Relaxed surfaces of BeZnGe2As4 (I-42m)

Miller indices refer to the conventional cell with roughly a = 5.6 Å, c = 11.1 Å. A slab's termination, or an adsorbate's site, needn't be the most stable one. Unless it was free, the lattice is the bulk crystal's, which may come from another functional.

A (211) slab (20 As, 5 Be, 10 Ge and 5 Zn atoms), relaxed in r2SCAN+rVV10 with the first 14 atoms held:
40
Lattice="6.7213 0 0 -0.0727 10.2983 0 0 0 25.6649" pbc="T T F"
As 3.222 5.86 10.762
Be 4.457 1.462 11.182
As 2.355 2.174 11.474
Ge 3.288 8.081 11.784
As 0.957 8.721 12.159
Zn 2.192 4.402 12.386
As -0.031 5.272 12.742
Ge 1.096 0.723 12.988
As 5.487 1.442 13.169
Be 6.649 7.342 13.589
As 4.547 8.054 13.881
Ge 5.553 3.663 14.191
As 3.222 4.303 14.566
Zn 4.384 10.282 14.793
As 3.066 7.356 7.139
As 1.927 3.769 7.603
Ge 4.949 5.95 7.561
Zn 4.22 3.559 7.923
As 0.984 0.096 8.122
Ge 2.948 9.305 8.503
Be 2.145 5.761 8.704
As 0.05 6.604 9.073
Ge 1.201 2.241 9.317
As 5.553 2.805 9.753
Zn 0.005 8.866 9.912
As 4.46 9.696 10.333
Ge 5.564 5.123 10.617
As 2.254 0.922 15.043
Ge 3.34 6.587 15.48
As 1.018 7.345 15.603
Be 2.191 2.881 16.045
As 0.049 3.685 16.354
Ge 1.254 9.604 16.544
Zn 6.209 6.028 16.952
As 5.638 10.063 16.953
Ge 5.234 2.035 17.27
As 4.071 6.646 17.771
Be 4.091 8.855 17.863
As 3.067 2.259 18.135
As 2.451 10.162 18.59

A (102) slab (24 As, 6 Be, 12 Ge and 6 Zn atoms), relaxed in r2SCAN+rVV10:
48
Lattice="5.5175 0 0 0 15.543 0 0 0 23.9051" pbc="T T F"
As 1.476 7.93 6.758
As 1.183 4.009 6.857
As 1.354 11.587 6.929
As 1.235 15.508 6.931
Zn 2.411 1.994 7.472
Ge 2.441 5.956 7.529
Be 2.485 9.752 7.516
Ge 2.475 13.633 7.563
Be 0.123 0.015 8.945
Zn 0.173 7.763 8.872
As 4.158 9.661 8.914
As 4.28 1.815 8.971
Ge 0.072 3.87 9.038
Ge 0.063 11.631 9.007
As 4.324 13.728 9.067
As 4.184 5.874 9.206
As 1.365 15.526 10.834
As 1.517 7.637 10.923
Ge 2.855 1.916 10.983
As 1.548 3.992 11.01
Be 2.845 5.84 11.031
Ge 2.855 9.673 11.002
Zn 2.818 13.6 10.999
As 1.398 11.641 11.066
As 4.156 5.798 12.839
Zn 0.06 3.838 12.906
Ge 0.096 7.766 12.903
Be 0.086 11.599 12.874
As 4.307 13.446 12.895
Ge 0.097 15.523 12.922
As 4.276 9.802 12.982
As 4.124 1.913 13.071
As 1.425 11.564 14.699
As 1.565 3.711 14.838
As 1.521 0.081 14.934
Ge 2.822 5.808 14.898
Ge 2.831 13.568 14.867
Be 2.881 1.88 14.96
As 1.399 7.778 14.991
Zn 2.932 9.675 15.033
Ge 5.234 3.806 16.343
Be 5.244 7.687 16.389
Ge 5.2 11.483 16.376
Zn 5.17 15.445 16.433
As 3.994 1.931 16.975
As 4.113 5.852 16.976
As 3.942 13.43 17.048
As 4.235 9.509 17.147

A (114) slab (20 As, 5 Be, 10 Ge and 5 Zn atoms), relaxed in r2SCAN+rVV10 with the first 16 atoms held:
40
Lattice="7.8029 0 0 3.9014 9.5309 0 0 0 24.2508" pbc="T T F"
Ge 1.951 3.168 10.475
Ge 5.852 3.168 10.475
As 5.957 5.61 10.56
As 9.649 5.61 10.56
As 3.901 8.746 11.451
Zn 3.901 6.337 11.595
Be 7.803 6.337 11.595
As 7.803 8.575 11.571
Ge 5.852 9.505 12.716
Ge 9.754 9.505 12.716
As 2.056 2.416 12.8
As 5.747 2.416 12.8
As 7.803 5.552 13.691
Be 3.901 3.143 13.836
Zn 7.803 3.143 13.836
As 3.901 5.38 13.811
As 3.901 5.687 6.834
As 7.803 5.902 6.756
Zn 7.803 3.804 7.7
Be 3.901 3.9 7.888
Ge 5.841 6.469 8.207
Ge 9.765 6.469 8.207
As 5.718 8.842 8.175
As 9.888 8.842 8.175
As 3.901 2.29 9.248
Zn 7.803 9.307 9.235
As 7.803 2.141 9.342
Be 3.901 9.4 9.306
Ge 5.909 6.241 15.008
Ge 9.697 6.241 15.008
As 5.789 8.698 15.072
As 9.817 8.698 15.072
Be 7.803 0.048 15.661
Zn 3.901 0.259 15.762
As 7.803 2.164 16.087
As 3.901 2.622 16.065
As 6.543 5.613 17.309
As 9.062 5.613 17.309
Ge 1.845 3.155 17.372
Ge 5.957 3.155 17.372

A (112) slab (16 As, 4 Be, 8 Ge and 4 Zn atoms), relaxed in r2SCAN+rVV10 with the first 16 atoms held:
32
Lattice="6.7213 0 0 0 7.8029 0 0 0 24.4102" pbc="T T F"
As 2.223 3.901 10.147
As 2.102 0 10.318
As 5.691 1.846 10.352
As 5.691 5.957 10.352
Be 0 0 11.086
Ge 3.361 1.951 11.086
Zn 0 3.901 11.086
Ge 3.361 5.852 11.086
As 6.68 0 13.324
As 3.427 2.056 13.529
As 6.558 3.901 13.494
As 3.427 5.747 13.529
Zn 4.457 0 14.263
Ge 1.096 1.951 14.263
Be 4.457 3.901 14.263
Ge 1.096 5.852 14.263
As 4.796 0 6.753
As 4.593 3.901 6.901
As 1.392 2.054 7.611
As 1.392 5.749 7.611
Zn 2.604 0 7.799
Be 2.538 3.901 7.843
Ge 5.701 1.961 7.911
Ge 5.701 5.841 7.911
As 4.541 3.901 16.532
As 4.348 0 16.707
As 1.054 1.844 16.719
As 1.054 5.959 16.719
Be 2.19 0 16.934
Zn 2.217 3.901 16.959
Ge 5.498 1.948 17.7
Ge 5.498 5.855 17.7

A (113) slab (32 As, 8 Be, 16 Ge and 8 Zn atoms), relaxed in r2SCAN+rVV10 with the first 24 atoms held:
64
Lattice="7.8029 0 0 3.9014 16.0252 0 0 0 24.4134" pbc="T T F"
As 1.846 5.724 10.524
As 5.957 5.724 10.524
Ge 1.951 3.294 10.781
Ge 5.852 3.294 10.781
As 3.901 8.953 10.967
As 7.803 8.8 11.11
Zn 3.901 6.588 11.447
Be 7.803 6.588 11.447
As 5.957 12.312 11.856
As 9.649 12.312 11.856
Ge 5.852 9.882 12.114
Ge 9.754 9.882 12.114
As 3.901 15.541 12.3
As 7.803 15.388 12.443
Zn 3.901 13.176 12.78
Be 7.803 13.176 12.78
As 2.056 2.874 13.188
As 5.747 2.874 13.188
Ge 1.951 0.444 13.446
Ge 5.852 0.444 13.446
As 7.803 6.104 13.632
As 3.901 5.951 13.775
Be 3.901 3.738 14.112
Zn 7.803 3.738 14.112
As 7.803 5.623 6.753
As 3.901 5.45 6.856
Zn 7.803 3.65 7.962
As 5.745 8.741 8.021
As 9.861 8.741 8.021
Be 3.901 3.801 8.138
Ge 1.953 6.357 8.139
Ge 5.85 6.357 8.139
As 7.803 12.006 8.133
As 3.901 11.789 8.239
Be 3.901 9.623 8.812
Zn 7.803 9.682 8.782
As 5.725 15.117 9.199
As 9.881 15.117 9.199
Ge 5.835 12.737 9.404
Ge 9.771 12.737 9.404
As 3.901 2.305 9.635
As 7.803 2.148 9.764
Zn 7.803 15.836 10.011
Be 3.901 15.909 10.07
As 5.758 9.396 14.552
As 9.848 9.396 14.552
Ge 1.904 6.973 14.834
Ge 5.899 6.973 14.834
Be 3.901 10.445 15.015
Zn 7.803 10.487 15.056
As 7.803 12.847 15.052
As 3.901 12.622 15.18
As 5.778 15.973 15.867
As 9.827 15.973 15.867
Be 7.803 0.952 16.298
Zn 3.901 1.137 16.351
As 3.901 3.538 16.392
Ge 5.857 13.547 16.402
Ge 9.749 13.547 16.402
As 7.803 3.102 16.482
As 6.542 6.688 17.204
As 9.063 6.688 17.204
Ge 1.849 4.267 17.584
Ge 5.954 4.267 17.584

A (323) slab (32 As, 8 Be, 16 Ge and 8 Zn atoms), relaxed in r2SCAN+rVV10 with the first 24 atoms held:
64
Lattice="10.2985 0 0 -4.3391 11.4643 0 0 0 24.9982" pbc="T T F"
Ge 5.197 8.563 10.62
As 6.591 0.433 10.817
Be 1.525 9.786 10.972
As 2.85 1.898 11.204
Ge -2.146 11.009 11.325
As -0.593 3.011 11.56
Zn 8.821 0.768 11.678
As 5.885 4.303 11.72
Ge 5.149 1.992 12.031
As 2.204 5.326 12.228
Be 1.478 3.215 12.384
As -1.537 6.791 12.615
Ge 8.105 4.438 12.736
As 5.319 7.904 12.972
Zn 4.434 5.661 13.089
As 1.498 9.196 13.131
Ge 0.763 6.885 13.442
As -2.182 10.219 13.639
Be -2.909 8.108 13.795
As 8.714 0.22 14.026
Ge 3.719 9.331 14.147
As 5.272 1.332 14.383
As 1.451 2.625 14.542
Zn 0.047 10.554 14.5
As -2.781 10.31 6.733
As 8.23 0.145 6.987
As 4.618 1.116 7.258
Ge 6.101 8.584 7.552
Zn 3.719 9.411 7.758
Ge -0.844 10.712 8.08
Be 5.892 11.42 8.086
As 7.346 3.653 8.188
As 0.742 1.984 8.327
Ge 6.745 1.302 8.514
As 3.928 4.661 8.735
As 0.136 5.93 8.676
Zn 3.071 2.423 8.759
Ge -0.739 3.707 9.193
As 6.701 7.069 9.397
Be 5.988 4.889 9.505
Ge 2.272 5.983 9.847
As 2.877 8.402 9.769
Zn -1.297 7.213 10.168
As -0.545 9.557 10.176
As 5.928 10.886 10.296
Ge 0.713 0.309 14.93
As 7.994 3.639 15.15
Be 7.271 1.5 15.288
As 4.262 5.072 15.504
Ge 3.692 2.656 15.619
Zn -0.022 4.15 15.587
As 0.81 6.334 15.85
As 7.398 7.532 16.033
Ge 6.55 5.315 16.056
Be 2.913 6.657 16.213
As 3.692 8.689 16.555
As -0.303 9.741 16.883
Zn 6.046 9.335 16.952
Ge 1.946 10.308 17.109
As 0.737 0.117 17.33
Be 2.953 0.071 17.433
Ge -0.801 7.375 17.431
As 6.634 1.131 17.51
As 4.25 1.831 17.846

A (215) slab (28 As, 7 Be, 14 Ge and 7 Zn atoms), relaxed in r2SCAN+rVV10 with the first 20 atoms held:
56
Lattice="10.2985 0 0 -2.9086 9.8793 0 0 0 25.2097" pbc="T T F"
As 3.015 0.18 10.765
Ge 0.715 1.006 10.871
As 2.23 6.847 10.932
Zn 0 7.704 11.28
As 4.414 3.508 11.54
Ge 2.193 4.522 11.689
As 6.457 0.521 11.883
Be 4.387 1.341 12.099
As 5.971 7.213 12.403
Ge 3.671 8.039 12.508
As 8.094 4.001 12.57
Zn 5.865 4.857 12.918
As -0.02 0.661 13.177
Ge 8.058 1.676 13.327
As -0.885 7.554 13.52
Be 7.343 8.374 13.736
As 1.537 4.367 14.04
Ge -0.763 5.193 14.146
As 3.66 1.155 14.207
Zn 1.431 2.011 14.555
As -0.516 8.995 6.771
As 1.66 5.86 7.19
As 3.932 2.624 7.47
Be -2.222 9.403 7.908
Ge -0.255 6.903 7.967
Zn 1.949 3.727 8.247
Ge 3.764 0.397 8.442
As 5.099 6.168 8.365
As 2.947 9.11 8.526
Be 2.981 6.913 8.768
As 7.471 3.109 9.027
Ge 5.195 3.85 9.209
As 6.592 9.67 9.366
Zn 7.247 0.828 9.554
As -1.511 6.334 9.932
Ge 6.508 7.272 10.004
As 0.592 3.356 10.2
Be 8.803 4.138 10.437
As 2.92 7.67 14.851
Ge 0.713 8.738 14.949
As 5.059 4.708 15.224
Be 2.949 5.446 15.443
As 7.381 1.573 15.718
Ge 5.059 2.318 15.787
Zn 4.604 9.064 15.827
As 6.749 8.086 15.914
As 8.801 5.066 16.491
Be 8.925 2.897 16.569
As 0.404 1.694 16.844
Ge 6.453 5.857 17.018
As 0.166 8.907 17.328
Zn 0.48 6.106 17.428
Ge 2.266 2.901 17.584
As 2.665 5.229 17.77
Ge -2.342 9.249 17.779
As 4.108 1.322 17.933

A (312) slab (28 As, 7 Be, 14 Ge and 7 Zn atoms), relaxed in r2SCAN+rVV10 with the first 24 atoms held:
56
Lattice="6.7213 0 0 -2.3373 14.912 0 0 0 24.4057" pbc="T T F"
Be 4.457 0.666 10.295
Ge 5.553 4.394 10.295
Zn -0.073 8.122 10.295
Ge 1.023 11.85 10.295
As 3.222 5.074 10.59
As 2.355 1.321 10.697
As 4.425 8.922 10.786
As -1.307 12.421 10.768
Zn 2.192 3.373 11.957
Ge 3.288 7.101 11.957
Be 4.384 10.829 11.957
Ge -1.241 14.557 11.957
As 5.487 0.326 12.252
As -0.031 4.174 12.449
As 0.957 7.672 12.431
As 2.282 11.484 12.359
Ge 5.553 2.352 13.619
Be -0.073 6.08 13.619
Ge 1.023 9.808 13.619
Zn 2.119 13.536 13.619
As -1.307 10.489 13.914
As 4.547 6.735 14.022
As 3.222 2.923 14.093
As -0.104 14.337 14.111
As 4.347 10.803 7.06
As -1.429 14.721 7.108
As 1.943 3.63 7.151
Ge -1.114 7.329 7.317
As 3.192 7.052 7.372
Be -0.279 10.928 7.496
Ge 0.312 13.195 7.455
Zn 4.081 2.945 7.576
Ge 1.245 1.756 8.529
Ge 3.355 9.181 8.525
Zn 4.357 12.765 8.505
Be 2.237 5.399 8.586
As 0.99 9.836 8.931
As 0.088 6.004 9.008
As 2.117 13.678 9.093
As 5.623 2.221 9.165
Ge 3.447 5.066 15.326
Ge -1.056 12.506 15.299
Be 2.2 1.245 15.355
Zn 4.391 8.748 15.354
As 1.076 5.603 15.546
As 3.311 12.902 15.737
As 0.01 1.93 15.787
As 2.05 9.549 15.875
Ge 5.218 0.166 16.51
Ge 0.615 7.693 16.577
Be 1.745 11.645 16.581
Zn -0.48 4.131 16.665
As 3.034 0.29 17.355
As 0.085 12.774 17.459
As 4.424 5.375 17.588
As 5.208 7.742 17.564

A (001) slab (24 As, 6 Be, 12 Ge and 6 Zn atoms), relaxed in r2SCAN+rVV10 with the first 20 atoms held:
48
Lattice="7.8029 0 0 0 7.8029 0 0 0 30.3591" pbc="T T F"
Zn 0 0 12.443
Be 3.901 0 12.443
Be 0 3.901 12.443
Zn 3.901 3.901 12.443
As 2.056 0 13.708
As 5.747 0 13.708
As 1.846 3.901 13.708
As 5.957 3.901 13.708
Ge 1.951 1.951 15.18
Ge 5.852 1.951 15.18
Ge 1.951 5.852 15.18
Ge 5.852 5.852 15.18
As 0 1.846 16.651
As 3.901 2.056 16.651
As 3.901 5.747 16.651
As 0 5.957 16.651
Be 0 0 17.916
Zn 3.901 0 17.916
Zn 0 3.901 17.916
Be 3.901 3.901 17.916
Zn 3.901 0 5.28
Be 0 0 8.138
As 2.104 0 8.155
As 5.699 0 8.155
As 2.646 3.901 8.209
As 5.156 3.901 8.209
Ge 2.045 1.957 9.694
Ge 5.758 1.957 9.694
Ge 2.045 5.845 9.694
Ge 5.758 5.845 9.694
As 0 2.08 11.109
As 0 5.722 11.109
As 3.901 1.828 11.249
As 3.901 5.974 11.249
As 1.851 0 19.163
As 5.952 0 19.163
As 2.048 3.901 19.195
As 5.755 3.901 19.195
Ge 1.957 1.923 20.671
Ge 5.846 1.923 20.671
Ge 1.957 5.879 20.671
Ge 5.846 5.879 20.671
As 3.901 1.608 22.201
As 0 1.807 22.209
Be 0 3.901 22.211
As 0 5.996 22.209
As 3.901 6.195 22.201
Zn 3.901 3.901 22.441

A (114) slab (40 As, 10 Be, 20 Ge and 10 Zn atoms), relaxed in r2SCAN+rVV10 with the first 28 atoms held:
80
Lattice="10.2985 0 0 4.3866 14.4426 0 0 0 25.1418" pbc="T T F"
Ge 9.488 1.776 11.366
Ge 8.01 5.387 11.366
Ge 6.532 8.997 11.366
Ge 5.054 12.608 11.366
As 1.41 2.798 11.451
As 10.31 6.215 11.451
As 8.753 10.02 11.451
As 7.354 13.436 11.451
As 5.091 2.084 12.342
As 12.433 9.305 12.342
Zn 2.861 1.171 12.486
Be 11.682 4.782 12.486
As 3.454 5.63 12.462
Zn 10.204 8.392 12.486
Be 8.726 12.003 12.486
As 10.797 12.851 12.462
Ge 6.532 0.566 13.607
Ge 5.054 4.177 13.607
Ge 3.576 7.787 13.607
Ge 12.397 11.398 13.607
As 8.832 1.394 13.691
As 7.275 5.199 13.691
As 5.876 8.616 13.691
As 4.319 12.42 13.691
As 10.955 4.485 14.582
As 7.999 11.706 14.582
As 1.976 0.809 14.702
As 9.319 8.03 14.702
As 5.482 5.211 7.251
As 4.512 7.395 7.252
As 11.235 4.598 7.549
As 8.292 11.824 7.612
As 2.283 0.948 7.721
As 9.167 7.96 7.716
Be 7.057 7.023 8.174
Zn 9.259 3.856 8.482
Zn 6.349 10.981 8.514
Be 0.633 0.258 8.79
Ge 2.202 3.059 9.046
Ge 10.85 6.606 8.991
Ge 9.422 10.088 9.049
As 5.856 0.424 9.086
As 11.686 10.913 9.103
Ge 8.093 13.834 9.101
As 4.53 3.952 9.192
As 2.905 7.555 9.153
Be 13.057 9.562 10.148
Zn 11.437 13.071 10.081
As 13.804 14.067 10.123
Be 5.757 2.332 10.172
As 7.834 3.204 10.21
As 6.491 6.883 10.237
As 4.851 10.42 10.215
Zn 4.267 6.009 10.343
Zn 8.729 3.573 14.736
Be 7.245 7.201 14.709
Be 14.61 14.389 14.739
Zn 5.75 10.785 14.761
Ge 9.423 10.224 15.821
Ge 7.956 13.761 15.876
As 5.824 0.426 15.96
As 4.322 3.749 15.984
As 2.672 7.491 15.982
As 11.72 11.084 15.971
Ge 1.845 2.888 16.07
Ge 10.639 6.421 16.056
Be 6.113 2.566 16.535
Be 13.173 9.564 16.52
Zn 4.471 6.047 16.58
Zn 11.983 13.411 16.629
As 6.731 6.849 16.929
As 14.158 14.291 16.952
As 8.121 3.371 17.106
As 4.74 10.545 17.074
Ge 6.619 9.202 17.403
Ge 10.156 2.123 18.007
Ge 8.761 5.661 18.018
As 8.488 10.563 18.118
As 7.617 12.891 18.17
Ge 5.065 12.632 18.455

A (116) slab (28 As, 7 Be, 14 Ge and 7 Zn atoms), relaxed in r2SCAN+rVV10 with the first 24 atoms held:
56
Lattice="7.8029 0 0 0 12.9207 0 0 0 24.3622" pbc="T T F"
Ge 1.951 1.71 10.275
Ge 5.852 1.71 10.275
Zn 0 8.171 10.275
Be 3.901 8.171 10.275
As 3.901 10.379 10.639
As 0 10.569 10.55
As 1.846 4.101 10.782
As 5.957 4.101 10.782
Be 0 4.637 11.928
Zn 3.901 4.637 11.928
Ge 1.951 11.097 11.928
Ge 5.852 11.097 11.928
As 3.901 7.034 12.203
As 0 6.845 12.292
As 2.056 0.567 12.434
As 5.747 0.567 12.434
Zn 0 1.102 13.58
Be 3.901 1.102 13.58
Ge 1.951 7.563 13.58
Ge 5.852 7.563 13.58
As 3.901 3.31 13.944
As 0 3.5 13.856
As 1.846 9.953 14.087
As 5.957 9.953 14.087
Ge 5.37 8.644 6.851
As 3.931 4.863 7.089
As 0.017 5.038 7.074
As 1.818 11.167 7.093
Ge 2.878 9.118 7.377
Zn 0 2.798 7.66
As 5.933 10.84 7.708
Be 3.915 2.913 7.8
Be 0.094 11.418 8.488
Zn 3.814 11.609 8.454
Ge 1.984 5.287 8.599
Ge 5.866 5.302 8.622
As -0.001 0.85 8.948
As 3.895 1.114 8.889
As 5.742 7.673 9.129
As 2.042 7.652 9.15
Ge 5.905 3.927 15.248
Ge 1.914 4.084 15.242
Be 7.762 10.373 15.275
Zn 3.888 10.491 15.352
As 3.937 0.04 15.569
As 7.61 12.576 15.623
As 5.853 6.289 15.688
As 2.108 6.502 15.806
Ge 1.752 0.786 16.237
Be 4.086 7.24 16.472
Zn 0.015 7.362 16.597
Ge 5.866 0.442 17.267
As 1.244 2.882 17.34
As 4.611 9.185 17.259
As 7.029 9.46 17.271
As 6.562 2.933 17.406

A (100) slab (16 As, 4 Be, 8 Ge and 4 Zn atoms), relaxed in r2SCAN+rVV10:
32
Lattice="5.5175 0 0 0 10.9461 0 0 0 24.8267" pbc="T T F"
As 3.463 1.049 7.024
As 1.693 10.419 7.589
Ge 2.971 8.327 8.033
Be 5.197 0.249 8.319
Ge 2.396 2.92 8.285
Zn 0.69 4.767 8.569
As 1.572 6.827 9.501
As 4.117 4.097 9.63
As 4.292 9.667 9.636
As 1.266 1.268 9.711
Be 2.824 5.494 10.869
Ge 0.111 8.159 10.949
Ge 5.374 2.671 11.147
Zn 2.767 10.874 11.099
As 1.488 4.126 12.249
As 4.156 6.681 12.196
As 4.147 1.208 12.604
As 1.297 9.599 12.551
Zn 0.019 5.401 13.701
Ge 2.929 8.144 13.653
Be 5.48 0.021 13.931
Ge 2.674 2.686 13.851
As 1.52 6.741 15.089
As 4.012 4.194 15.165
As 4.186 9.57 15.17
As 1.214 1.354 15.299
Zn 2.096 10.24 16.232
Be 3.106 5.722 16.481
Ge 0.39 8.393 16.516
Ge 5.333 2.854 16.767
As 1.093 4.946 17.211
As 4.84 6.522 17.776
